Relaxed point defects in ScInS3 (Cmc21)

Each is one defect in a periodic cell, named by the atoms that it adds and removes. Nearby atoms may have rearranged, and its site needn't be the most stable one. Unless it was free, the lattice is the bulk crystal's, which may come from another functional.

One S vacancy (In10S29Sc10, charge +2), relaxed in r2SCAN+rVV10:
49
Lattice="7.7381 0 -6.3318 5.8036 9.5025 0 5.8036 -9.5025 6.3318" pbc="T T T"
S 9.625 2.237 -5.124
S 7.806 -1.124 -4.808
S 11.606 5.242 -4.63
Sc 13.619 6.294 -3.197
Sc 11.624 -3.193 -3.136
Sc 9.89 6.357 -3.04
In 9.643 1.923 -2.751
In 13.537 2.214 -2.828
In 5.795 1.985 -2.75
S 7.74 7.259 -2.073
S 5.924 -1.99 -1.95
S 9.701 -2.031 -1.986
S 13.514 -2.304 -1.725
S 11.622 -5.384 -1.606
S 7.718 1.064 -1.554
S 11.688 1.123 -1.601
S 15.386 1.117 -1.575
S 3.879 1.05 -1.549
S 9.665 4.218 -1.543
S 5.803 4.252 -1.522
S 13.546 4.331 -1.461
Sc 13.547 -6.545 -0.273
Sc 9.735 -6.193 -0.039
Sc 3.857 3.243 -0.026
Sc 7.725 3.213 0.002
Sc 11.55 3.284 -0.035
In 13.572 -0.58 0.068
In 7.762 7.325 0.342
In 9.674 -2.054 0.411
In 5.823 -2.021 0.461
In 17.402 -2.027 0.459
S 13.557 1.932 1.079
S 5.781 2.015 1.13
S 9.685 1.983 1.1
S 11.655 -7.282 1.193
S 11.683 -1.296 1.569
S 15.443 -1.183 1.632
S 3.835 -1.14 1.561
S 7.755 -1.111 1.64
S 5.797 -4.285 1.681
S 9.631 -4.283 1.716
S 7.764 5.168 1.71
Sc 7.635 -3.218 3.199
Sc 11.39 -3.17 3.293
In 7.788 -7.597 3.52
In 9.653 1.872 3.487
S 9.561 -1.997 4.388
S 11.615 0.902 4.637
S 7.716 -5.363 4.743

One S vacancy (In10S29Sc10, charge -2), loosely relaxed in r2SCAN+rVV10:
49
Lattice="7.7381 0 -6.3318 5.8036 9.5025 0 5.8036 -9.5025 6.3318" pbc="T T T"
S 9.695 2.114 -5.036
S 7.751 -1.097 -4.849
S 11.62 5.228 -4.629
Sc 13.545 6.316 -3.191
Sc 9.708 6.403 -3.177
Sc 11.627 -3.188 -3.128
In 13.465 2.19 -2.825
In 6.238 1.14 -2.589
In 9.161 2.343 -2.573
S 5.906 -1.803 -2.124
S 7.687 7.497 -2.063
S 9.681 -1.957 -2.033
S 13.563 -1.973 -2.008
S 15.458 1.203 -1.737
S 11.468 1.346 -1.729
S 3.795 1.115 -1.549
S 5.814 4.228 -1.509
S 11.607 -5.163 -1.437
S 13.569 4.39 -1.447
S 9.893 4.838 -1.134
Sc 7.762 3.471 -0.092
Sc 9.761 -6.375 0.037
Sc 3.885 3.149 -0.038
Sc 11.617 3.226 -0.02
Sc 13.54 -6.373 0.051
In 5.646 -2.665 0.184
In 17.426 -2.133 0.346
In 7.782 7.485 0.34
In 9.635 -2.186 0.369
In 13.528 -2.074 0.396
S 9.586 2.023 1.021
S 13.549 1.987 1.121
S 5.928 2.125 1.101
S 11.635 -7.356 1.265
S 7.547 -1.399 1.353
S 4.01 -1.255 1.446
S 11.553 -1.202 1.547
S 15.51 -1.075 1.487
S 9.656 -4.352 1.695
S 13.621 -4.261 1.687
S 7.743 5.283 1.695
S 5.79 -4.547 1.966
Sc 11.616 -3.369 3.184
Sc 7.725 -3.262 3.167
In 9.658 2.226 3.442
In 7.796 -7.363 3.53
S 9.681 -2.062 4.282
S 11.574 1.195 4.599
S 7.751 -5.2 4.894

One S vacancy (In10S29Sc10, charge +1, atomic moments summing to 0.7 μB), loosely relaxed in r2SCAN+rVV10:
49
Lattice="7.7381 0 -6.3318 5.8036 9.5025 0 5.8036 -9.5025 6.3318" pbc="T T T"
S 9.619 2.257 -5.118
S 7.807 -1.135 -4.806
S 11.621 5.23 -4.612
Sc 13.639 6.288 -3.192
Sc 9.901 6.376 -3.039
In 5.788 1.985 -2.75
In 13.547 2.17 -2.823
In 9.654 1.967 -2.739
S 7.732 7.257 -2.07
S 9.714 -2.058 -1.981
S 5.952 -1.986 -1.941
S 13.507 -2.341 -1.797
S 11.624 -5.366 -1.58
S 3.866 1.065 -1.551
S 7.721 1.071 -1.57
S 11.681 1.097 -1.608
S 15.405 1.092 -1.583
S 5.791 4.248 -1.523
S 9.656 4.255 -1.528
S 13.548 4.307 -1.486
Sc 13.541 -6.536 -0.27
Sc 11.556 3.262 -0.051
Sc 9.718 -6.21 -0.035
In 13.558 -0.55 0.026
Sc 3.862 3.249 -0.013
Sc 7.725 3.216 -0.02
In 7.757 7.312 0.339
In 9.687 -2.081 0.419
In 5.826 -2.052 0.465
In 17.387 -2.036 0.477
S 5.787 2.018 1.13
S 9.677 1.996 1.088
S 13.55 2.026 1.118
S 11.65 -7.305 1.189
S 3.833 -1.153 1.544
S 11.669 -1.319 1.596
S 7.758 -1.116 1.619
S 5.811 -4.311 1.66
S 9.624 -4.302 1.722
S 15.437 -1.218 1.662
S 7.76 5.154 1.699
Sc 3.916 -3.223 3.182
Sc 7.616 -3.209 3.194
Sc 11.37 -3.152 3.291
In 7.79 -7.526 3.53
In 9.648 1.899 3.483
S 9.548 -1.989 4.409
S 11.626 0.932 4.625
S 7.722 -5.327 4.788

One S vacancy (In10S29Sc10, charge -1, atomic moments summing to 0.7 μB), relaxed in r2SCAN+rVV10:
49
Lattice="7.7381 0 -6.3318 5.8036 9.5025 0 5.8036 -9.5025 6.3318" pbc="T T T"
S 9.686 2.142 -5.082
S 7.733 -1.089 -4.771
S 11.63 5.233 -4.668
Sc 9.674 6.254 -3.181
Sc 13.509 6.29 -3.169
Sc 11.621 -3.187 -3.141
In 13.487 2.083 -2.822
In 6.168 1.714 -2.655
In 9.241 1.885 -2.604
S 5.813 -1.991 -2.018
S 9.648 -1.986 -2.017
S 13.566 -2.033 -2.004
S 7.731 7.457 -2.031
S 15.465 1.138 -1.677
S 11.537 1.184 -1.661
S 3.897 1.122 -1.586
S 11.606 -5.198 -1.512
S 5.835 4.218 -1.52
S 13.548 4.304 -1.519
S 9.674 4.365 -1.455
Sc 11.59 3.212 -0.084
Sc 9.706 -6.341 -0.01
Sc 13.551 -6.335 0.003
Sc 3.874 3.173 -0.03
Sc 7.76 3.454 0.019
In 5.796 -2.164 0.379
In 9.685 -2.12 0.385
In 13.547 -2.054 0.402
In 17.414 -2.079 0.376
In 7.751 7.533 0.364
S 13.524 2.047 1.131
S 5.9 2.084 1.1
S 9.606 2.057 1.078
S 11.617 -7.375 1.189
S 7.73 -1.163 1.523
S 11.596 -1.154 1.572
S 3.907 -1.112 1.555
S 15.497 -1.111 1.559
S 5.783 -4.321 1.699
S 9.661 -4.31 1.663
S 13.558 -4.266 1.653
S 7.74 5.308 1.686
Sc 7.752 -3.252 3.155
Sc 11.621 -3.312 3.172
In 7.806 -7.432 3.538
In 9.67 2.11 3.5
S 9.689 -2.072 4.31
S 11.61 1.141 4.659
S 7.754 -5.22 4.837

One Sc vacancy (In10S30Sc9, charge -3), relaxed in r2SCAN+rVV10:
49
Lattice="7.7381 0 -6.3318 5.8036 9.5025 0 5.8036 -9.5025 6.3318" pbc="T T T"
S 9.72 2.018 -5.166
S 7.703 -1.104 -4.757
S 11.616 5.23 -4.649
Sc 9.609 6.244 -3.211
Sc 13.517 6.275 -3.162
In 5.751 2.135 -2.835
In 9.688 2.112 -2.819
In 13.551 2.129 -2.744
S 13.55 -2.069 -2.025
S 5.781 -2.039 -2.016
S 9.656 -1.999 -2.045
S 7.754 7.48 -1.992
S 3.865 1.142 -1.593
S 15.471 1.135 -1.61
S 7.726 1.196 -1.629
S 11.613 1.15 -1.578
S 11.444 -5.141 -1.549
S 5.82 4.309 -1.47
S 9.7 4.307 -1.469
S 13.499 4.321 -1.467
Sc 3.789 3.18 0.033
Sc 7.744 3.246 -0.024
Sc 11.613 3.197 0.039
Sc 9.755 -6.334 0.063
In 13.545 -2.341 0.363
In 5.819 -2.083 0.381
In 9.697 -2.104 0.356
In 17.405 -2.086 0.368
In 7.728 7.521 0.401
S 11.592 -7.482 1.146
S 5.834 2.093 1.189
S 9.65 2.131 1.227
S 13.543 2.14 1.248
S 11.662 -1.183 1.479
S 15.43 -1.186 1.496
S 7.766 -1.137 1.532
S 3.901 -1.125 1.567
S 7.702 5.284 1.619
S 5.802 -4.272 1.667
S 9.694 -4.265 1.653
S 13.545 -4.373 1.778
Sc 11.677 -3.26 3.135
Sc 3.855 -3.28 3.169
Sc 7.778 -3.28 3.183
In 7.635 -7.363 3.703
In 9.759 2.147 3.687
S 9.709 -2.042 4.306
S 11.592 0.862 4.523
S 7.868 -5.143 4.81

One Sc vacancy (In10S30Sc9, charge -2, atomic moments summing to 0.6 μB), relaxed in r2SCAN+rVV10:
49
Lattice="7.7381 0 -6.3318 5.8036 9.5025 0 5.8036 -9.5025 6.3318" pbc="T T T"
S 9.707 2.017 -5.191
S 7.709 -1.108 -4.747
S 11.612 5.229 -4.648
Sc 9.624 6.263 -3.198
Sc 13.519 6.27 -3.157
In 5.756 2.089 -2.836
In 9.68 2.114 -2.824
In 13.549 2.102 -2.747
S 13.545 -2.064 -2.021
S 5.79 -2.04 -2.006
S 9.657 -2.021 -2.027
S 7.739 7.487 -1.992
S 11.463 -5.155 -1.55
S 3.855 1.134 -1.593
S 11.599 1.145 -1.586
S 15.472 1.123 -1.594
S 7.732 1.174 -1.633
S 5.821 4.285 -1.48
S 9.69 4.302 -1.475
S 13.507 4.302 -1.47
Sc 9.728 -6.309 0.035
Sc 3.82 3.215 0.003
Sc 7.744 3.233 -0.021
Sc 11.608 3.203 0.028
In 13.558 -2.308 0.369
In 5.812 -2.056 0.391
In 9.694 -2.084 0.373
In 17.409 -2.079 0.376
In 7.725 7.497 0.402
S 11.649 -7.403 1.129
S 5.825 2.081 1.183
S 9.655 2.1 1.213
S 13.54 2.13 1.239
S 11.663 -1.181 1.511
S 15.444 -1.159 1.51
S 3.88 -1.106 1.574
S 7.763 -1.13 1.557
S 7.705 5.269 1.628
S 5.794 -4.262 1.66
S 9.691 -4.266 1.658
S 13.568 -4.355 1.767
Sc 11.679 -3.281 3.129
Sc 3.851 -3.273 3.165
Sc 7.759 -3.273 3.174
In 7.648 -7.363 3.683
In 9.724 2.146 3.658
S 9.719 -2.065 4.312
S 11.578 0.878 4.563
S 7.863 -5.152 4.815

One In vacancy (In9S30Sc10, charge -3), relaxed in r2SCAN+rVV10:
49
Lattice="7.7381 0 -6.3318 5.8036 9.5025 0 5.8036 -9.5025 6.3318" pbc="T T T"
S 9.699 1.971 -5.223
S 7.716 -1.208 -4.825
S 11.615 5.143 -4.609
Sc 9.593 6.344 -3.32
Sc 13.529 6.293 -3.167
Sc 11.736 -3.119 -3.079
In 13.525 2.078 -2.78
In 5.823 2.31 -2.846
In 9.649 2.335 -2.845
S 5.798 -2.057 -2.014
S 9.65 -2.086 -1.982
S 7.747 7.533 -2.015
S 13.552 -2.136 -1.9
S 3.931 1.199 -1.678
S 11.533 1.191 -1.673
S 7.745 1.258 -1.708
S 15.458 1.133 -1.614
S 11.597 -5.216 -1.475
S 13.533 4.28 -1.488
S 5.788 4.378 -1.402
S 9.697 4.39 -1.382
Sc 9.67 -6.244 0.02
Sc 3.873 3.239 -0.011
Sc 11.595 3.218 0.009
Sc 7.735 3.261 0.006
Sc 13.544 -6.188 0.062
In 5.834 -2.149 0.38
In 9.804 -2.068 0.436
In 17.267 -2.091 0.399
In 7.726 7.303 0.365
S 11.579 -7.533 1.104
S 5.817 2.014 1.148
S 9.666 2.019 1.17
S 13.534 2.038 1.156
S 11.8 -1.292 1.446
S 15.298 -1.305 1.456
S 3.867 -1.172 1.49
S 7.765 -1.139 1.499
S 5.811 -4.324 1.703
S 9.633 -4.331 1.705
S 7.752 5.167 1.728
S 13.541 -4.649 1.998
Sc 11.672 -3.15 3.008
Sc 7.656 -3.107 3.249
In 7.735 -7.399 3.56
In 9.672 2.091 3.579
S 9.718 -2.066 4.331
S 11.613 1.156 4.741
S 7.742 -5.209 4.861

One In vacancy (In9S30Sc10, charge -2, atomic moments summing to 0.6 μB), loosely relaxed in r2SCAN+rVV10:
49
Lattice="7.7381 0 -6.3318 5.8036 9.5025 0 5.8036 -9.5025 6.3318" pbc="T T T"
S 9.69 1.975 -5.216
S 7.686 -1.192 -4.819
S 11.598 5.176 -4.634
Sc 9.582 6.287 -3.271
Sc 13.526 6.283 -3.175
Sc 11.731 -3.119 -3.098
In 13.531 2.08 -2.776
In 5.826 2.28 -2.838
In 9.657 2.284 -2.83
S 5.771 -2.059 -2.036
S 9.654 -2.055 -2.002
S 7.745 7.512 -2.007
S 13.555 -2.11 -1.903
S 3.92 1.192 -1.672
S 7.742 1.239 -1.686
S 11.552 1.18 -1.655
S 15.472 1.14 -1.613
S 11.604 -5.192 -1.469
S 13.539 4.29 -1.49
S 5.793 4.359 -1.397
S 9.692 4.366 -1.398
Sc 9.675 -6.252 0.012
Sc 3.865 3.226 -0.006
Sc 7.745 3.244 0.019
Sc 11.606 3.218 0.005
Sc 13.541 -6.205 0.051
In 5.831 -2.113 0.37
In 9.818 -2.11 0.404
In 17.258 -2.076 0.381
In 7.72 7.342 0.382
S 11.579 -7.541 1.109
S 5.815 2.019 1.153
S 9.68 2.016 1.173
S 13.541 2.046 1.158
S 15.245 -1.295 1.45
S 11.826 -1.276 1.472
S 7.797 -1.154 1.495
S 3.869 -1.144 1.494
S 5.811 -4.304 1.68
S 9.648 -4.322 1.709
S 7.756 5.189 1.724
S 13.529 -4.615 1.967
Sc 11.678 -3.225 3.084
Sc 7.646 -3.129 3.235
In 7.736 -7.379 3.561
In 9.674 2.123 3.578
S 9.727 -2.06 4.304
S 11.612 1.159 4.729
S 7.738 -5.195 4.869

One interstitial S atom (In10S31Sc10, charge -2), loosely relaxed in r2SCAN+rVV10:
51
Lattice="7.7381 0 -6.3318 5.8036 9.5025 0 5.8036 -9.5025 6.3318" pbc="T T T"
S 11.903 5.324 -4.876
S 7.708 -1.15 -4.637
S 9.675 3.536 -4.255
Sc 9.696 5.921 -3.276
In 9.634 1.26 -3.187
Sc 13.589 6.185 -3.195
In 5.859 2.122 -2.797
In 13.521 2.081 -2.803
S 5.779 -2.189 -2.068
S 9.71 -2.054 -1.995
S 13.536 -2.088 -2.005
S 7.768 7.279 -2.023
S 3.934 1.093 -1.717
S 11.579 1.089 -1.673
S 15.473 1.131 -1.638
S 7.778 1.166 -1.603
S 13.524 4.244 -1.451
S 5.75 4.252 -1.483
S 11.657 -5.261 -1.402
S 9.734 4.456 -1.158
Sc 9.691 -6.326 -0.001
Sc 11.497 3.137 -0.015
Sc 7.775 3.36 -0.013
Sc 13.753 -6.439 0.187
Sc 3.716 3.043 0.182
In 5.792 -2.503 0.296
In 1.965 -1.535 0.276
In 9.658 -2.142 0.416
In 17.411 -1.966 0.359
In 13.469 -1.938 0.391
S 2.01 1.081 0.64
S 11.654 -7.535 1.138
S 9.582 1.935 1.134
S 5.828 2.012 1.143
S 13.546 1.959 1.115
S 13.235 -4.164 1.519
S 7.633 -1.312 1.487
S 4.037 -1.36 1.579
S 15.46 -1.245 1.63
S 11.514 -1.061 1.584
S 9.63 -4.356 1.707
S 7.765 5.214 1.735
S 5.838 -4.521 1.838
Sc 3.844 -3.369 3.191
Sc 7.717 -3.283 3.214
Sc 11.587 -3.248 3.195
In 7.766 -7.446 3.518
In 9.657 2.153 3.519
S 9.637 -2.001 4.293
S 11.579 1.135 4.633
S 7.76 -5.296 4.901

One interstitial S atom (In10S31Sc10, charge -1, atomic moments summing to 0.7 μB), loosely relaxed in r2SCAN+rVV10:
51
Lattice="7.7381 0 -6.3318 5.8036 9.5025 0 5.8036 -9.5025 6.3318" pbc="T T T"
S 9.683 1.195 -5.664
S 11.952 5.317 -4.916
S 7.732 -1.183 -4.692
S 10.063 3.686 -4.311
In 9.694 1.338 -3.197
Sc 9.583 6.009 -3.164
Sc 13.558 6.233 -3.107
In 5.827 2.1 -2.832
In 13.528 2.079 -2.811
S 5.736 -2.16 -2.056
S 13.536 -2.066 -1.995
S 9.703 -2.045 -1.991
S 7.702 7.366 -1.996
S 3.918 1.056 -1.734
S 11.588 1.105 -1.661
S 7.792 1.167 -1.675
S 15.476 1.138 -1.641
S 5.76 4.235 -1.492
S 13.515 4.252 -1.463
S 11.653 -5.241 -1.415
S 9.67 4.473 -1.146
Sc 9.698 -6.328 -0.006
Sc 11.501 3.168 -0.017
Sc 7.77 3.258 -0.041
Sc 13.793 -6.401 0.148
Sc 3.8 3.023 0.074
In 5.784 -2.383 0.328
In 9.645 -2.132 0.421
In 13.459 -2.027 0.402
In 17.363 -1.913 0.364
In 7.715 7.352 0.405
S 11.682 -7.534 1.105
S 9.609 1.931 1.131
S 5.845 1.953 1.133
S 13.536 1.984 1.103
S 3.926 -1.328 1.546
S 7.643 -1.258 1.51
S 13.264 -4.24 1.605
S 11.529 -1.099 1.588
S 9.618 -4.346 1.699
S 15.419 -1.248 1.652
S 5.819 -4.46 1.802
S 7.725 5.149 1.768
Sc 3.883 -3.336 3.216
Sc 7.715 -3.276 3.199
Sc 11.546 -3.251 3.204
In 7.757 -7.452 3.504
In 9.664 2.151 3.521
S 9.615 -1.997 4.303
S 11.583 1.149 4.64
S 7.779 -5.282 4.866

One interstitial Sc atom (In10S30Sc11, charge +3), loosely relaxed in r2SCAN+rVV10:
51
Lattice="7.7381 0 -6.3318 5.8036 9.5025 0 5.8036 -9.5025 6.3318" pbc="T T T"
S 9.625 2.104 -5.204
S 7.71 -0.977 -4.675
S 11.598 5.355 -4.737
Sc 9.688 6.303 -3.209
Sc 13.513 6.315 -3.174
In 13.357 0.501 -3.043
In 5.785 2.03 -2.775
In 9.679 2.054 -2.809
S 5.798 -1.972 -2.051
S 9.676 -1.963 -2.074
S 13.552 -1.956 -2.021
S 7.754 7.413 -1.982
S 15.493 1.197 -1.793
S 11.452 -5.214 -1.579
S 7.736 1.12 -1.583
S 13.67 4.272 -1.563
S 11.511 1.084 -1.502
S 3.868 1.161 -1.53
S 5.779 4.274 -1.491
S 9.73 4.279 -1.532
Sc 7.779 3.233 -0.192
Sc 13.428 -6.219 -0.112
Sc 11.694 3.243 -0.097
Sc 3.866 3.26 0.047
Sc 9.645 -6.278 0.057
In 9.677 -2.189 0.29
In 5.834 -2.121 0.315
In 1.899 -1.537 0.342
In 17.416 -1.902 0.406
In 13.581 -1.846 0.436
S 13.522 2.015 1.148
S 11.606 -7.412 1.151
S 7.776 -1.125 1.549
S 5.914 2.321 1.488
S 9.601 2.346 1.46
S 5.812 -4.25 1.633
S 13.514 -4.133 1.562
S 11.487 -1.096 1.592
S 3.999 -1.039 1.597
S 15.499 -0.979 1.623
S 7.744 5.378 1.58
S 9.679 -4.286 1.696
Sc 7.732 -3.319 3.093
Sc 7.735 3.282 3.101
Sc 11.672 -3.283 3.17
Sc 3.826 -3.236 3.152
In 9.855 0.458 3.188
In 7.746 -7.413 3.56
S 9.67 -1.973 4.29
S 7.729 -5.175 4.838
S 11.651 1.128 4.77

One interstitial Sc atom (In10S30Sc11, charge +2, atomic moments summing to 0.7 μB), loosely relaxed in r2SCAN+rVV10:
51
Lattice="7.7381 0 -6.3318 5.8036 9.5025 0 5.8036 -9.5025 6.3318" pbc="T T T"
S 9.638 2.13 -5.193
S 7.704 -0.985 -4.705
S 11.585 5.364 -4.737
Sc 9.676 6.301 -3.199
Sc 13.51 6.327 -3.179
In 13.38 0.453 -3.09
In 5.804 2.05 -2.779
In 9.706 2.06 -2.795
S 9.663 -1.955 -2.08
S 5.789 -1.972 -2.042
S 13.545 -2.031 -1.983
S 7.736 7.429 -2.016
S 15.504 1.222 -1.795
S 11.461 -5.195 -1.56
S 7.75 1.125 -1.592
S 13.681 4.302 -1.553
S 11.544 1.115 -1.486
S 3.888 1.169 -1.538
S 5.793 4.291 -1.499
S 9.724 4.294 -1.525
Sc 7.773 3.225 -0.159
Sc 13.439 -6.226 -0.121
Sc 11.701 3.252 -0.107
Sc 9.663 -6.296 0.041
Sc 3.9 3.259 0.053
In 9.642 -2.223 0.289
In 5.805 -2.088 0.329
In 7.7 7.83 0.349
In 13.56 -1.905 0.45
In 17.395 -1.897 0.406
S 11.623 -7.434 1.147
S 13.528 2.017 1.152
S 5.936 2.386 1.467
S 9.614 2.365 1.466
S 5.809 -4.233 1.623
S 13.51 -4.177 1.585
S 7.766 -1.113 1.555
S 11.467 -1.11 1.571
S 3.964 -1.014 1.585
S 15.469 -0.988 1.618
S 7.741 5.382 1.574
S 9.669 -4.314 1.709
Sc 7.715 -3.314 3.105
Sc 7.738 3.31 3.119
Sc 11.657 -3.281 3.156
Sc 3.82 -3.225 3.156
In 9.844 0.475 3.187
In 7.761 -7.404 3.559
S 9.661 -1.968 4.288
S 7.749 -5.18 4.839
S 11.659 1.131 4.758

One interstitial In atom (In11S30Sc10, charge +3), loosely relaxed in r2SCAN+rVV10:
51
Lattice="7.7381 0 -6.3318 5.8036 9.5025 0 5.8036 -9.5025 6.3318" pbc="T T T"
S 9.675 1.959 -5.137
S 7.699 -1.159 -4.661
S 11.626 5.201 -4.644
Sc 9.676 6.314 -3.286
Sc 13.627 6.193 -3.199
Sc 11.614 -3.323 -3.075
In 5.773 2.149 -2.848
In 9.706 1.617 -2.706
In 13.572 1.893 -2.726
S 9.68 -2.087 -1.982
S 13.525 -2.112 -2
S 5.734 -2.344 -1.688
S 7.826 7.199 -1.666
S 7.582 1.024 -1.556
S 3.857 1.131 -1.587
S 9.654 4.056 -1.592
S 13.545 4.144 -1.562
S 11.626 -5.367 -1.528
S 11.669 0.922 -1.511
S 15.501 0.998 -1.525
S 5.826 4.235 -1.463
Sc 3.866 3.326 -0.054
Sc 9.668 -6.299 -0.019
Sc 13.485 -6.231 0.021
Sc 11.651 3.124 0.019
In 9.684 6.195 -0.002
In 5.982 -0.49 0.077
In 1.748 -0.447 0.086
Sc 7.786 3.186 0.055
In 9.692 -2.087 0.434
In 13.544 -2.063 0.403
In 17.428 -2.057 0.385
S 11.619 -7.533 1.12
S 9.692 1.917 1.14
S 13.579 1.945 1.144
S 5.768 1.95 1.153
S 3.866 -1.188 1.391
S 5.667 -4.368 1.634
S 11.642 -1.161 1.647
S 7.786 -1.12 1.637
S 15.486 -1.121 1.597
S 9.669 -4.323 1.692
S 13.539 -4.3 1.712
S 7.837 5.139 1.67
Sc 7.649 -3.257 3.062
Sc 11.576 -3.238 3.205
In 7.724 -7.356 3.511
In 9.632 1.886 3.539
S 9.627 -2.117 4.326
S 11.704 1.066 4.78
S 7.722 -5.228 4.85

One interstitial In atom (In11S30Sc10, charge +1), loosely relaxed in r2SCAN+rVV10:
51
Lattice="7.7381 0 -6.3318 5.8036 9.5025 0 5.8036 -9.5025 6.3318" pbc="T T T"
S 9.622 2 -5.193
S 7.764 -1.111 -4.801
S 11.58 5.192 -4.625
Sc 9.662 6.329 -3.163
Sc 13.498 6.336 -3.182
Sc 11.555 -3.031 -3.103
In 5.749 2.008 -2.797
In 9.626 2.136 -2.791
In 13.476 2.318 -2.84
S 5.763 -1.934 -2.095
S 9.583 -1.863 -2.052
S 13.594 -1.872 -2.058
S 7.671 7.485 -2.013
S 15.657 1.605 -1.933
S 11.622 1.194 -1.691
S 3.776 1.125 -1.626
S 7.715 1.14 -1.622
S 5.756 4.244 -1.508
S 9.651 4.35 -1.475
S 13.491 4.446 -1.373
S 11.535 -4.75 -1.067
Sc 7.681 3.236 -0.056
Sc 11.578 3.199 -0.052
Sc 3.825 3.205 -0.005
Sc 9.636 -6.263 0.068
Sc 13.48 -6.282 0.075
In 9.675 -2.512 0.255
In 5.741 -2.383 0.29
In 13.592 -2.185 0.326
In 7.741 7.356 0.387
In 17.401 -2.078 0.479
S 11.561 -7.556 1.124
S 13.508 1.946 1.08
S 5.759 2.016 1.114
S 9.618 2.046 1.073
S 7.75 -1.399 1.433
S 11.536 -1.343 1.44
S 3.91 -1.172 1.463
S 15.431 -1.102 1.528
S 13.579 -4.327 1.725
S 7.731 5.161 1.773
S 5.613 -4.504 1.907
S 9.595 -4.462 1.857
In 9.519 -0.02 2.903
Sc 7.609 -3.34 3.19
Sc 11.647 -3.324 3.166
In 9.75 3.165 3.308
In 7.715 -7.379 3.485
S 9.642 -2.242 4.403
S 11.349 1.458 4.462
S 7.662 -5.223 4.894

One interstitial In atom (In11S30Sc10, charge +2, atomic moments summing to 0.7 μB), loosely relaxed in r2SCAN+rVV10:
51
Lattice="7.7381 0 -6.3318 5.8036 9.5025 0 5.8036 -9.5025 6.3318" pbc="T T T"
S 9.604 2.007 -5.207
S 7.753 -1.134 -4.765
S 11.572 5.205 -4.639
Sc 13.5 6.28 -3.178
Sc 11.556 -2.979 -3.084
Sc 9.66 6.291 -3.136
In 13.467 2.216 -2.852
In 5.748 1.996 -2.803
In 9.615 2.09 -2.803
S 5.781 -2.018 -2.011
S 9.56 -1.881 -2.039
S 13.606 -1.869 -2.035
S 15.676 1.529 -1.961
S 7.672 7.457 -2.001
S 11.601 1.15 -1.672
S 3.78 1.11 -1.627
S 7.704 1.112 -1.615
S 5.745 4.236 -1.507
S 9.643 4.29 -1.484
S 13.522 4.356 -1.428
S 11.56 -4.763 -1.123
Sc 7.662 3.212 -0.076
Sc 11.603 3.191 -0.083
Sc 9.656 -6.293 0.041
Sc 3.811 3.196 -0.005
Sc 13.487 -6.261 0.058
In 9.647 -2.481 0.271
In 5.687 -2.188 0.375
In 13.607 -2.106 0.359
In 7.714 7.345 0.396
In 17.388 -2.056 0.483
S 11.582 -7.547 1.114
S 13.521 1.943 1.057
S 5.754 1.991 1.098
S 9.633 2.015 1.117
S 7.766 -1.331 1.478
S 11.505 -1.315 1.472
S 3.829 -1.082 1.515
S 15.448 -1.09 1.597
S 13.564 -4.289 1.694
S 9.602 -4.455 1.813
S 5.648 -4.391 1.807
S 7.767 5.145 1.776
In 9.611 0.001 2.949
Sc 7.619 -3.336 3.188
Sc 11.652 -3.348 3.165
In 9.681 3.199 3.282
In 7.745 -7.384 3.461
S 9.644 -2.19 4.386
S 11.343 1.494 4.401
S 7.675 -5.229 4.865

S in place of one Sc atom (In10S31Sc9, charge +1), loosely relaxed in r2SCAN+rVV10:
50
Lattice="7.7381 0 -6.3318 5.8036 9.5025 0 5.8036 -9.5025 6.3318" pbc="T T T"
S 9.489 1.956 -5.261
S 7.73 -1.211 -4.834
S 11.589 5.131 -4.607
Sc 9.674 6.294 -3.157
Sc 13.542 6.294 -3.17
In 13.544 2.091 -2.79
In 5.876 2.199 -2.774
In 9.64 2.237 -2.779
S 7.711 7.529 -2.065
S 5.805 -2.03 -2.015
S 9.658 -2.021 -2.019
S 13.532 -1.999 -2.023
S 3.892 1.215 -1.721
S 11.558 1.171 -1.684
S 7.763 1.15 -1.639
S 15.483 1.162 -1.59
S 11.555 -5.146 -1.45
S 13.507 4.298 -1.482
S 5.864 4.343 -1.429
S 9.655 4.341 -1.403
Sc 9.626 -6.191 -0.094
Sc 3.912 3.295 -0.088
Sc 11.611 3.209 0.028
Sc 7.759 3.165 0.074
S 13.555 -6.554 0.194
In 7.732 7.303 0.333
In 13.549 -2.293 0.359
In 17.399 -2.2 0.357
In 5.803 -2.1 0.387
In 9.677 -2.11 0.378
S 11.818 -7.531 1.071
S 5.751 1.996 1.141
S 9.713 1.973 1.214
S 13.572 2.017 1.162
S 11.655 -1.2 1.511
S 15.465 -1.214 1.496
S 3.828 -1.148 1.499
S 7.747 -1.132 1.538
S 5.802 -4.303 1.699
S 9.665 -4.331 1.698
S 7.731 5.158 1.715
S 13.544 -4.424 1.772
Sc 11.596 -3.222 3.141
Sc 3.86 -3.202 3.164
Sc 7.734 -3.184 3.164
In 7.757 -7.185 3.544
In 9.655 2.219 3.604
S 9.703 -1.989 4.295
S 5.849 -8.243 4.865
S 7.805 -5.105 4.902
